Relaxed structures from a DFT study of the 1/2⟨110⟩ edge dislocation in Pd (Fm-3m)

They can include metastable forms and reference structures, such as a clean host or a free molecule. Learned potentials proposed many of the starting structures, and made any amorphous part.

A clean dipole's atoms and cell (Pd372), relaxed in PBEsol:
372
Lattice="42.7646 0 0 0.0746 26.8461 2.3746 0 0 4.7491" pbc="T T T"
Pd 2.531 1.236 0.726
Pd 19.724 1.17 0.737
Pd 16.869 1.313 0.709
Pd 5.384 1.363 0.7
Pd 8.247 1.44 0.684
Pd 14.008 1.415 0.688
Pd 11.129 1.456 0.683
Pd 31.135 7.425 0.7
Pd 33.871 7.437 0.699
Pd 25.666 7.527 0.689
Pd 28.399 7.455 0.697
Pd 36.608 7.489 0.692
Pd 22.943 7.639 0.681
Pd 39.34 7.584 0.681
Pd 20.247 7.78 0.69
Pd 1.98 7.85 0.696
Pd 17.597 7.94 0.746
Pd 31.094 0.742 0.805
Pd 28.257 0.784 0.801
Pd 33.932 0.759 0.804
Pd 36.767 0.833 0.794
Pd 25.419 0.882 0.786
Pd 22.575 1.018 0.763
Pd 39.604 0.951 0.774
Pd 42.447 1.092 0.751
Pd 4.617 8.002 0.769
Pd 7.214 8.086 0.903
Pd 14.994 8.063 0.867
Pd 9.805 8.06 1.014
Pd 12.404 8.063 0.996
Pd 18.392 3.433 1.449
Pd 3.872 3.495 1.436
Pd 6.751 3.602 1.394
Pd 9.669 3.632 1.367
Pd 12.61 3.624 1.372
Pd 15.518 3.564 1.406
Pd 26.897 3.035 1.533
Pd 29.704 2.971 1.543
Pd 32.507 2.959 1.545
Pd 35.312 3.001 1.539
Pd 24.079 3.144 1.512
Pd 38.122 3.09 1.523
Pd 40.943 3.213 1.499
Pd 21.245 3.282 1.484
Pd 1.016 3.353 1.471
Pd 27.097 9.735 1.498
Pd 29.798 9.687 1.493
Pd 32.503 9.678 1.492
Pd 35.207 9.707 1.494
Pd 24.404 9.832 1.505
Pd 37.908 9.781 1.497
Pd 40.596 9.899 1.504
Pd 0.5 10.044 1.525
Pd 21.73 9.97 1.52
Pd 27.196 16.514 1.51
Pd 35.154 16.485 1.489
Pd 19.073 10.132 1.554
Pd 3.155 10.201 1.565
Pd 5.808 10.327 1.621
Pd 16.422 10.282 1.605
Pd 24.543 16.632 1.569
Pd 37.811 16.568 1.552
Pd 40.462 16.718 1.601
Pd 21.891 16.796 1.611
Pd 0.358 16.871 1.632
Pd 19.226 16.948 1.635
Pd 3.036 17.006 1.645
Pd 5.731 17.104 1.648
Pd 13.843 17.138 1.65
Pd 16.541 17.067 1.644
Pd 8.465 10.367 1.685
Pd 11.114 10.361 1.71
Pd 13.766 10.354 1.67
Pd 8.434 17.155 1.652
Pd 11.139 17.165 1.653
Pd 8.179 5.799 2.022
Pd 11.146 5.794 1.985
Pd 14.121 5.782 2.048
Pd 5.198 5.742 2.132
Pd 31.187 18.789 2.122
Pd 19.958 5.548 2.216
Pd 42.245 5.48 2.237
Pd 2.307 5.615 2.2
Pd 17.087 5.691 2.157
Pd 28.593 18.767 2.209
Pd 33.784 18.765 2.173
Pd 28.347 5.219 2.293
Pd 31.119 5.186 2.3
Pd 33.89 5.199 2.298
Pd 25.567 5.297 2.277
Pd 36.665 5.258 2.286
Pd 22.775 5.411 2.251
Pd 39.448 5.356 2.265
Pd 31.161 11.94 2.289
Pd 33.846 11.947 2.293
Pd 25.796 12.038 2.317
Pd 28.478 11.965 2.3
Pd 36.531 11.995 2.307
Pd 39.209 12.099 2.322
Pd 23.124 12.166 2.335
Pd 41.877 12.243 2.342
Pd 26.001 18.83 2.349
Pd 36.374 18.78 2.31
Pd 15.449 26.017 2.349
Pd 6.938 26.053 2.344
Pd 9.774 26.1 2.339
Pd 12.612 26.088 2.34
Pd 20.461 12.325 2.358
Pd 1.775 12.399 2.368
Pd 4.44 12.537 2.395
Pd 17.799 12.482 2.385
Pd 7.113 12.617 2.426
Pd 9.786 12.637 2.45
Pd 12.456 12.63 2.445
Pd 15.129 12.589 2.416
Pd 38.987 18.914 2.419
Pd 23.376 18.987 2.436
Pd 7.05 19.385 2.448
Pd 9.786 19.417 2.445
Pd 12.522 19.408 2.446
Pd 26.847 25.473 2.448
Pd 38.33 25.537 2.432
Pd 23.99 25.601 2.422
Pd 41.18 25.676 2.406
Pd 1.262 25.821 2.382
Pd 21.136 25.752 2.395
Pd 18.289 25.898 2.369
Pd 4.103 25.954 2.36
Pd 20.699 19.138 2.463
Pd 41.649 19.063 2.463
Pd 1.588 19.198 2.468
Pd 4.314 19.31 2.458
Pd 17.987 19.265 2.461
Pd 15.257 19.358 2.451
Pd 29.715 25.4 2.461
Pd 32.6 25.387 2.462
Pd 35.473 25.433 2.455
Pd 23.998 0.946 3.15
Pd 41.025 1.02 3.137
Pd 21.151 1.093 3.125
Pd 1.107 1.165 3.113
Pd 18.297 1.244 3.097
Pd 3.957 1.304 3.087
Pd 6.813 1.409 3.065
Pd 12.571 1.443 3.059
Pd 15.44 1.371 3.071
Pd 9.686 1.455 3.057
Pd 29.767 7.435 3.073
Pd 32.503 7.426 3.074
Pd 27.032 7.485 3.068
Pd 35.239 7.458 3.071
Pd 37.975 7.532 3.061
Pd 24.302 7.579 3.059
Pd 40.702 7.643 3.051
Pd 21.591 7.707 3.057
Pd 0.642 7.777 3.055
Pd 3.305 7.927 3.098
Pd 18.915 7.859 3.085
Pd 29.834 14.213 3.075
Pd 32.504 14.206 3.069
Pd 35.177 14.225 3.093
Pd 27.161 14.255 3.104
Pd 37.85 14.304 3.123
Pd 24.491 14.363 3.135
Pd 32.513 0.743 3.18
Pd 26.838 0.827 3.17
Pd 29.675 0.756 3.179
Pd 35.349 0.789 3.175
Pd 38.185 0.887 3.159
Pd 16.292 8.014 3.173
Pd 5.918 8.061 3.205
Pd 40.515 14.442 3.151
Pd 21.829 14.52 3.162
Pd 0.413 14.597 3.177
Pd 3.081 14.742 3.196
Pd 19.166 14.679 3.185
Pd 5.759 14.846 3.211
Pd 16.494 14.807 3.203
Pd 8.444 14.896 3.225
Pd 11.129 14.903 3.231
Pd 13.812 14.879 3.22
Pd 16.721 21.547 3.242
Pd 5.623 21.584 3.233
Pd 8.398 21.643 3.221
Pd 13.942 21.625 3.226
Pd 11.169 21.657 3.219
Pd 8.508 8.079 3.344
Pd 13.699 8.075 3.313
Pd 39.98 21.226 3.319
Pd 22.329 21.297 3.303
Pd 19.513 21.433 3.268
Pd 42.807 21.361 3.282
Pd 2.84 21.485 3.254
Pd 11.105 8.054 3.398
Pd 37.087 21.099 3.389
Pd 25.199 21.154 3.361
Pd 31.139 21.049 3.534
Pd 34.105 21.044 3.499
Pd 28.162 21.062 3.469
Pd 11.14 3.631 3.74
Pd 2.442 3.426 3.829
Pd 19.821 3.358 3.842
Pd 16.958 3.505 3.803
Pd 5.308 3.556 3.789
Pd 8.204 3.626 3.751
Pd 14.07 3.605 3.761
Pd 31.176 16.482 3.809
Pd 33.826 16.476 3.833
Pd 28.301 2.997 3.914
Pd 31.106 2.958 3.92
Pd 33.909 2.974 3.918
Pd 36.716 3.04 3.907
Pd 25.489 3.084 3.898
Pd 39.531 3.148 3.886
Pd 22.664 3.21 3.873
Pd 42.359 3.282 3.86
Pd 28.447 9.705 3.87
Pd 31.15 9.678 3.866
Pd 33.855 9.687 3.867
Pd 36.559 9.738 3.87
Pd 25.749 9.777 3.876
Pd 39.254 9.835 3.874
Pd 23.065 9.897 3.885
Pd 20.399 10.05 3.909
Pd 41.933 9.97 3.886
Pd 1.829 10.123 3.917
Pd 28.525 16.489 3.851
Pd 36.483 16.515 3.897
Pd 25.868 16.562 3.916
Pd 17.748 10.213 3.952
Pd 4.48 10.272 3.965
Pd 15.095 10.33 4.011
Pd 7.137 10.358 4.028
Pd 39.136 16.64 3.953
Pd 23.218 16.713 3.966
Pd 41.79 16.796 3.993
Pd 1.695 16.942 4.015
Pd 20.561 16.875 4
Pd 17.886 17.013 4.015
Pd 4.382 17.061 4.021
Pd 7.082 17.136 4.024
Pd 15.193 17.109 4.021
Pd 9.787 17.165 4.027
Pd 12.492 17.156 4.026
Pd 41.271 23.487 4.048
Pd 1.344 23.628 4.02
Pd 21.042 23.563 4.035
Pd 18.209 23.701 4.007
Pd 4.166 23.751 3.996
Pd 6.976 23.841 3.98
Pd 15.391 23.809 3.986
Pd 9.78 23.883 3.974
Pd 12.584 23.873 3.976
Pd 9.791 10.364 4.08
Pd 12.439 10.36 4.071
Pd 29.675 23.219 4.147
Pd 35.535 23.24 4.126
Pd 26.768 23.28 4.112
Pd 38.414 23.346 4.084
Pd 23.895 23.412 4.069
Pd 32.616 23.211 4.152
Pd 9.666 5.798 4.365
Pd 12.628 5.793 4.378
Pd 3.742 5.682 4.547
Pd 15.617 5.748 4.481
Pd 6.682 5.783 4.451
Pd 29.888 18.779 4.526
Pd 32.487 18.783 4.504
Pd 24.173 5.35 4.639
Pd 40.844 5.416 4.626
Pd 0.888 5.547 4.595
Pd 21.371 5.478 4.609
Pd 18.532 5.621 4.566
Pd 35.078 18.756 4.613
Pd 29.733 5.196 4.672
Pd 32.504 5.187 4.674
Pd 35.277 5.223 4.668
Pd 26.958 5.252 4.661
Pd 38.055 5.303 4.651
Pd 29.82 11.948 4.667
Pd 32.503 11.939 4.664
Pd 27.136 11.994 4.683
Pd 35.188 11.964 4.675
Pd 37.871 12.041 4.689
Pd 24.459 12.096 4.7
Pd 21.792 12.244 4.72
Pd 40.545 12.168 4.705
Pd 0.444 12.321 4.729
Pd 19.131 12.407 4.746
Pd 27.299 18.78 4.656
Pd 37.675 18.839 4.748
Pd 2.683 25.89 4.745
Pd 5.521 26.009 4.725
Pd 16.868 25.963 4.733
Pd 8.355 26.083 4.715
Pd 11.193 26.101 4.714
Pd 14.03 26.059 4.718
Pd 3.107 12.472 4.756
Pd 16.465 12.544 4.774
Pd 5.776 12.586 4.784
Pd 8.45 12.632 4.815
Pd 11.121 12.635 4.826
Pd 13.792 12.616 4.806
Pd 24.695 18.906 4.776
Pd 40.311 18.99 4.822
Pd 0.232 19.133 4.843
Pd 22.043 19.065 4.83
Pd 19.346 19.205 4.839
Pd 2.949 19.257 4.838
Pd 16.623 19.317 4.83
Pd 5.681 19.352 4.827
Pd 8.418 19.406 4.82
Pd 11.154 19.418 4.82
Pd 13.89 19.389 4.822
Pd 28.278 25.429 4.831
Pd 31.157 25.387 4.836
Pd 34.04 25.402 4.835
Pd 25.418 25.532 4.81
Pd 36.903 25.479 4.819
Pd 39.756 25.604 4.794
Pd 22.563 25.675 4.782
Pd 42.604 25.749 4.769
Pd 19.712 25.827 4.756
Pd 42.058 7.708 5.425
Pd 31.169 14.208 5.442
Pd 28.498 14.227 5.463
Pd 33.84 14.211 5.453
Pd 25.825 14.3 5.495
Pd 36.514 14.256 5.483
Pd 23.16 14.439 5.523
Pd 39.184 14.368 5.512
Pd 41.846 14.52 5.539
Pd 20.499 14.601 5.549
Pd 1.746 14.672 5.562
Pd 17.832 14.749 5.569
Pd 4.419 14.801 5.578
Pd 15.154 14.85 5.586
Pd 7.102 14.878 5.593
Pd 9.787 14.903 5.604
Pd 12.47 14.895 5.602
Pd 1.444 21.426 5.642
Pd 4.233 21.539 5.617
Pd 18.115 21.494 5.629
Pd 7.011 21.619 5.6
Pd 12.555 21.647 5.596
Pd 15.33 21.591 5.607
Pd 9.784 21.656 5.594
Pd 23.755 21.224 5.702
Pd 38.544 21.158 5.722
Pd 41.399 21.294 5.673
Pd 20.917 21.367 5.659
Pd 26.668 21.097 5.785
Pd 35.602 21.059 5.82
Pd 29.657 21.05 5.889
Pd 32.619 21.045 5.904
Pd 29.852 16.482 6.198
Pd 32.5 16.479 6.187
Pd 11.182 23.885 6.349
Pd 39.845 23.415 6.439
Pd 22.466 23.487 6.426
Pd 19.623 23.635 6.395
Pd 42.692 23.559 6.408
Pd 2.757 23.693 6.382
Pd 5.572 23.801 6.362
Pd 13.987 23.847 6.354
Pd 16.798 23.76 6.37
Pd 8.379 23.869 6.35
Pd 28.216 23.239 6.507
Pd 31.145 23.212 6.528
Pd 34.082 23.217 6.517
Pd 25.329 23.34 6.465
Pd 36.978 23.285 6.48

A clean dipole's atoms and cell (Pd372), relaxed in PBEsol:
372
Lattice="42.7653 0 0 0.0709 26.8455 2.3746 0 0 4.7491" pbc="T T T"
Pd 42.618 1.07 0.745
Pd 2.701 1.215 0.721
Pd 19.894 1.168 0.727
Pd 5.553 1.343 0.695
Pd 17.039 1.309 0.699
Pd 8.415 1.424 0.678
Pd 11.297 1.444 0.676
Pd 14.177 1.407 0.68
Pd 28.575 7.448 0.688
Pd 31.311 7.416 0.691
Pd 34.047 7.424 0.69
Pd 25.842 7.523 0.679
Pd 36.784 7.474 0.685
Pd 39.517 7.565 0.674
Pd 17.779 7.938 0.743
Pd 31.265 0.733 0.797
Pd 34.102 0.746 0.796
Pd 28.427 0.779 0.792
Pd 36.937 0.816 0.787
Pd 25.589 0.88 0.776
Pd 39.774 0.93 0.768
Pd 22.745 1.017 0.753
Pd 4.799 7.98 0.756
Pd 7.398 8.072 0.888
Pd 15.177 8.055 0.867
Pd 9.989 8.049 1.003
Pd 12.588 8.049 0.993
Pd 18.561 3.431 1.439
Pd 4.041 3.474 1.432
Pd 6.918 3.585 1.389
Pd 9.834 3.619 1.361
Pd 12.776 3.613 1.364
Pd 15.686 3.558 1.396
Pd 32.68 2.948 1.536
Pd 27.068 3.031 1.523
Pd 29.876 2.963 1.534
Pd 35.484 2.986 1.531
Pd 24.25 3.142 1.501
Pd 38.294 3.072 1.516
Pd 41.114 3.192 1.493
Pd 1.185 3.332 1.466
Pd 21.415 3.281 1.474
Pd 27.274 9.73 1.49
Pd 29.976 9.678 1.484
Pd 32.68 9.667 1.483
Pd 35.385 9.693 1.486
Pd 24.583 9.829 1.497
Pd 38.086 9.763 1.489
Pd 40.775 9.878 1.496
Pd 0.68 10.022 1.516
Pd 21.909 9.969 1.513
Pd 19.253 10.131 1.548
Pd 27.376 16.508 1.506
Pd 35.334 16.472 1.477
Pd 37.991 16.549 1.541
Pd 3.335 10.178 1.556
Pd 5.987 10.308 1.61
Pd 16.602 10.278 1.6
Pd 24.723 16.632 1.563
Pd 40.642 16.695 1.59
Pd 0.536 16.849 1.623
Pd 22.071 16.795 1.605
Pd 19.404 16.945 1.628
Pd 3.214 16.985 1.637
Pd 5.908 17.086 1.642
Pd 8.611 17.14 1.645
Pd 14.019 17.129 1.643
Pd 16.718 17.061 1.637
Pd 11.316 17.153 1.646
Pd 11.295 10.348 1.703
Pd 13.946 10.343 1.666
Pd 8.645 10.353 1.675
Pd 8.342 5.785 2.019
Pd 11.31 5.782 1.977
Pd 14.286 5.772 2.035
Pd 5.364 5.723 2.13
Pd 17.254 5.687 2.144
Pd 31.37 18.778 2.115
Pd 22.947 5.409 2.24
Pd 20.128 5.546 2.205
Pd 42.417 5.459 2.232
Pd 2.477 5.593 2.196
Pd 28.777 18.757 2.21
Pd 33.968 18.757 2.157
Pd 28.52 5.213 2.284
Pd 31.293 5.176 2.291
Pd 34.064 5.186 2.289
Pd 36.839 5.241 2.279
Pd 25.74 5.293 2.267
Pd 39.621 5.337 2.259
Pd 31.34 11.93 2.28
Pd 34.024 11.935 2.284
Pd 25.975 12.034 2.309
Pd 28.656 11.958 2.292
Pd 36.709 11.979 2.298
Pd 39.389 12.079 2.313
Pd 23.303 12.165 2.327
Pd 42.057 12.221 2.333
Pd 26.184 18.828 2.348
Pd 36.558 18.764 2.293
Pd 7.105 26.035 2.338
Pd 15.616 26.01 2.341
Pd 9.941 26.085 2.333
Pd 12.779 26.077 2.333
Pd 20.641 12.325 2.352
Pd 1.954 12.376 2.359
Pd 4.619 12.516 2.386
Pd 17.978 12.479 2.379
Pd 7.292 12.601 2.417
Pd 9.965 12.623 2.442
Pd 12.635 12.618 2.439
Pd 15.308 12.581 2.41
Pd 39.168 18.892 2.406
Pd 23.555 18.986 2.431
Pd 7.223 19.368 2.442
Pd 9.96 19.403 2.438
Pd 12.696 19.397 2.439
Pd 15.431 19.35 2.444
Pd 35.639 25.417 2.448
Pd 27.012 25.469 2.438
Pd 38.496 25.518 2.427
Pd 24.156 25.599 2.411
Pd 21.303 25.75 2.384
Pd 41.347 25.654 2.401
Pd 1.428 25.799 2.377
Pd 4.269 25.933 2.355
Pd 18.456 25.895 2.36
Pd 41.827 19.042 2.454
Pd 20.876 19.136 2.456
Pd 1.763 19.177 2.461
Pd 4.488 19.29 2.452
Pd 18.162 19.261 2.452
Pd 29.879 25.392 2.451
Pd 32.764 25.376 2.453
Pd 24.479 7.576 3.049
Pd 40.879 7.623 3.044
Pd 21.769 7.706 3.048
Pd 0.82 7.755 3.047
Pd 24.168 0.945 3.139
Pd 41.195 0.999 3.131
Pd 1.276 1.143 3.108
Pd 21.32 1.092 3.114
Pd 18.467 1.242 3.087
Pd 4.127 1.283 3.082
Pd 6.982 1.391 3.059
Pd 9.854 1.441 3.051
Pd 12.74 1.433 3.051
Pd 15.609 1.365 3.062
Pd 29.943 7.427 3.064
Pd 32.679 7.415 3.065
Pd 35.415 7.444 3.063
Pd 27.208 7.48 3.059
Pd 38.151 7.514 3.054
Pd 3.486 7.904 3.087
Pd 19.096 7.857 3.08
Pd 27.34 14.249 3.098
Pd 30.013 14.204 3.067
Pd 32.683 14.196 3.06
Pd 35.356 14.212 3.082
Pd 38.029 14.285 3.114
Pd 24.671 14.362 3.128
Pd 40.695 14.42 3.142
Pd 29.846 0.749 3.17
Pd 32.684 0.732 3.171
Pd 27.009 0.823 3.16
Pd 35.52 0.774 3.168
Pd 38.355 0.868 3.153
Pd 6.101 8.042 3.191
Pd 16.475 8.01 3.172
Pd 22.009 14.52 3.155
Pd 0.592 14.575 3.168
Pd 3.259 14.72 3.189
Pd 19.345 14.677 3.178
Pd 5.937 14.828 3.204
Pd 16.672 14.801 3.197
Pd 8.622 14.881 3.218
Pd 11.306 14.891 3.224
Pd 13.99 14.869 3.214
Pd 3.01 21.465 3.249
Pd 16.892 21.541 3.233
Pd 5.794 21.566 3.228
Pd 8.569 21.628 3.215
Pd 11.341 21.645 3.213
Pd 14.113 21.615 3.218
Pd 8.692 8.067 3.33
Pd 13.883 8.062 3.313
Pd 25.363 21.152 3.348
Pd 40.146 21.205 3.315
Pd 0.211 21.34 3.278
Pd 22.497 21.295 3.292
Pd 19.683 21.43 3.258
Pd 11.289 8.041 3.391
Pd 37.248 21.081 3.388
Pd 31.3 21.038 3.525
Pd 34.264 21.033 3.496
Pd 28.322 21.054 3.455
Pd 8.37 3.611 3.746
Pd 11.306 3.618 3.733
Pd 2.611 3.404 3.825
Pd 19.991 3.356 3.832
Pd 5.477 3.537 3.785
Pd 17.127 3.501 3.792
Pd 14.237 3.596 3.751
Pd 28.705 16.481 3.847
Pd 31.357 16.472 3.802
Pd 34.006 16.466 3.821
Pd 31.278 2.949 3.911
Pd 28.473 2.991 3.904
Pd 34.081 2.961 3.91
Pd 36.888 3.024 3.9
Pd 25.661 3.082 3.888
Pd 39.702 3.129 3.88
Pd 22.835 3.209 3.863
Pd 42.53 3.26 3.855
Pd 28.624 9.698 3.861
Pd 31.328 9.668 3.857
Pd 34.033 9.675 3.858
Pd 36.736 9.722 3.862
Pd 25.927 9.774 3.867
Pd 39.432 9.816 3.866
Pd 23.244 9.895 3.878
Pd 42.112 9.947 3.878
Pd 20.579 10.049 3.903
Pd 2.009 10.1 3.908
Pd 17.928 10.211 3.947
Pd 36.663 16.498 3.885
Pd 26.048 16.56 3.911
Pd 39.316 16.618 3.942
Pd 4.66 10.251 3.955
Pd 7.317 10.342 4.018
Pd 15.274 10.322 4.007
Pd 23.398 16.713 3.961
Pd 41.97 16.773 3.984
Pd 1.873 16.92 4.007
Pd 20.74 16.874 3.993
Pd 4.559 17.041 4.015
Pd 18.063 17.009 4.008
Pd 7.258 17.119 4.018
Pd 12.668 17.145 4.02
Pd 15.37 17.101 4.014
Pd 9.963 17.151 4.021
Pd 41.438 23.466 4.043
Pd 1.511 23.606 4.015
Pd 21.209 23.561 4.025
Pd 4.334 23.731 3.991
Pd 18.377 23.697 3.998
Pd 7.145 23.823 3.974
Pd 15.56 23.802 3.978
Pd 9.949 23.869 3.968
Pd 12.753 23.862 3.969
Pd 12.619 10.348 4.066
Pd 9.971 10.351 4.072
Pd 29.837 23.21 4.137
Pd 32.778 23.2 4.145
Pd 35.699 23.225 4.12
Pd 26.933 23.276 4.101
Pd 38.58 23.326 4.079
Pd 24.061 23.41 4.058
Pd 6.846 5.766 4.449
Pd 9.83 5.785 4.36
Pd 12.792 5.781 4.367
Pd 3.91 5.661 4.544
Pd 15.781 5.741 4.468
Pd 30.072 18.767 4.523
Pd 32.671 18.774 4.493
Pd 24.346 5.348 4.629
Pd 38.229 5.285 4.645
Pd 41.017 5.395 4.621
Pd 1.059 5.525 4.59
Pd 21.542 5.476 4.598
Pd 18.701 5.618 4.554
Pd 35.263 18.745 4.596
Pd 27.131 5.248 4.651
Pd 29.907 5.189 4.663
Pd 32.678 5.176 4.666
Pd 35.451 5.208 4.66
Pd 29.998 11.939 4.659
Pd 32.682 11.929 4.655
Pd 27.315 11.989 4.675
Pd 35.367 11.951 4.665
Pd 38.05 12.022 4.68
Pd 24.638 12.094 4.692
Pd 40.724 12.147 4.697
Pd 21.971 12.244 4.713
Pd 0.624 12.298 4.72
Pd 19.31 12.405 4.74
Pd 3.286 12.45 4.747
Pd 27.482 18.774 4.656
Pd 37.858 18.818 4.732
Pd 19.878 25.825 4.746
Pd 2.85 25.869 4.74
Pd 5.687 25.989 4.72
Pd 17.035 25.958 4.724
Pd 8.522 26.067 4.709
Pd 11.36 26.089 4.707
Pd 14.197 26.051 4.71
Pd 16.644 12.539 4.768
Pd 5.955 12.568 4.776
Pd 8.629 12.618 4.806
Pd 11.3 12.623 4.819
Pd 13.971 12.606 4.801
Pd 24.876 18.905 4.773
Pd 40.491 18.968 4.812
Pd 0.408 19.111 4.836
Pd 22.221 19.064 4.823
Pd 3.124 19.237 4.832
Pd 19.522 19.202 4.83
Pd 5.855 19.334 4.821
Pd 16.798 19.311 4.822
Pd 8.592 19.391 4.814
Pd 11.328 19.405 4.813
Pd 14.064 19.379 4.815
Pd 28.443 25.423 4.821
Pd 31.321 25.377 4.827
Pd 34.204 25.389 4.827
Pd 25.583 25.529 4.8
Pd 37.069 25.461 4.813
Pd 39.922 25.583 4.788
Pd 22.729 25.674 4.772
Pd 42.771 25.727 4.763
Pd 23.12 7.638 5.421
Pd 42.236 7.687 5.417
Pd 2.159 7.828 5.435
Pd 20.426 7.779 5.433
Pd 31.348 14.198 5.434
Pd 34.019 14.199 5.443
Pd 28.677 14.22 5.456
Pd 36.693 14.24 5.473
Pd 26.004 14.297 5.488
Pd 39.363 14.347 5.502
Pd 23.339 14.438 5.516
Pd 42.026 14.497 5.53
Pd 20.678 14.6 5.542
Pd 1.925 14.65 5.554
Pd 18.01 14.745 5.562
Pd 4.597 14.781 5.571
Pd 15.332 14.842 5.58
Pd 7.279 14.861 5.586
Pd 9.964 14.89 5.597
Pd 12.648 14.884 5.595
Pd 1.613 21.405 5.637
Pd 21.086 21.364 5.649
Pd 4.403 21.519 5.612
Pd 18.285 21.489 5.619
Pd 7.182 21.602 5.595
Pd 9.955 21.642 5.588
Pd 12.726 21.636 5.589
Pd 15.501 21.584 5.599
Pd 38.708 21.138 5.719
Pd 23.921 21.223 5.69
Pd 41.567 21.273 5.669
Pd 35.761 21.045 5.819
Pd 26.829 21.092 5.77
Pd 29.816 21.04 5.877
Pd 32.779 21.035 5.898
Pd 30.032 16.473 6.192
Pd 32.681 16.47 6.177
Pd 14.155 23.838 6.347
Pd 8.548 23.853 6.344
Pd 11.351 23.872 6.342
Pd 40.011 23.394 6.434
Pd 0.094 23.537 6.403
Pd 22.632 23.486 6.415
Pd 19.79 23.632 6.385
Pd 2.924 23.672 6.377
Pd 5.74 23.782 6.356
Pd 16.967 23.754 6.361
Pd 28.379 23.232 6.496
Pd 31.306 23.202 6.52
Pd 34.244 23.204 6.511
Pd 25.494 23.338 6.454
Pd 37.143 23.267 6.475
